Relaxed structures from a DFT study of a free-standing (10-10) film of 6 cation layers cut from wurtzite (P63mc) ZnO; 2×1 cell, with 1 NH3 taken up on each face per 34 Å² cell

They can include metastable forms, forms that only their symmetry keeps from distorting, and reference structures, such as a clean host or a free molecule. Many lattices were held, and may come from another functional. Learned potentials proposed many of the starting structures, and made any amorphous part.

A film (6 H, 2 N, 24 O and 24 Zn atoms), relaxed in r2SCAN+rVV10:
56
Lattice="6.4613 0 0 0 5.2 0 0 0 33.5" pbc="T T F"
H 0.819 4.201 7.01
H 5.642 4.201 7.009
N -0.001 4.117 7.6
H 6.46 3.161 8.052
Zn 6.46 0.099 9.281
O 3.229 2.008 9.277
O 6.459 1.995 9.268
Zn 3.229 0.197 9.702
Zn 1.611 2.6 10.16
Zn 4.846 2.6 10.16
O 1.59 4.583 10.234
O 4.868 4.583 10.233
Zn 1.589 0.005 12.127
Zn 4.87 0.005 12.126
O 1.613 1.975 12.072
O 4.845 1.975 12.072
Zn 3.229 2.592 12.997
Zn 6.46 2.583 13.003
O 3.23 4.573 13.013
O 6.46 4.559 13.05
O -0.001 1.962 14.877
O 3.23 1.965 14.871
Zn -0.001 5.19 14.915
Zn 3.23 5.19 14.886
Zn 1.615 2.583 15.807
Zn 4.845 2.583 15.807
O 1.621 4.559 15.825
O 4.84 4.559 15.825
O 1.609 1.95 17.673
O 4.852 1.95 17.673
Zn 1.615 5.175 17.695
Zn 4.847 5.175 17.695
Zn 0 2.573 18.617
Zn 3.231 2.573 18.587
O 0 4.548 18.627
O 3.231 4.545 18.621
O 3.231 1.927 20.448
O 0 1.941 20.486
Zn 0.001 5.161 20.505
Zn 3.231 5.151 20.499
Zn 1.641 2.568 21.375
Zn 4.821 2.568 21.375
O 1.617 4.537 21.428
O 4.846 4.537 21.428
O 1.64 1.934 23.265
O 4.823 1.934 23.265
Zn 1.619 5.152 23.341
Zn 4.844 5.152 23.342
Zn 0.001 2.746 23.798
Zn 3.231 2.648 24.22
O 3.231 4.543 24.232
O 0.001 4.557 24.224
H 3.231 0.507 25.448
N 3.231 1.463 25.9
H 2.412 1.546 26.491
H 4.05 1.546 26.491
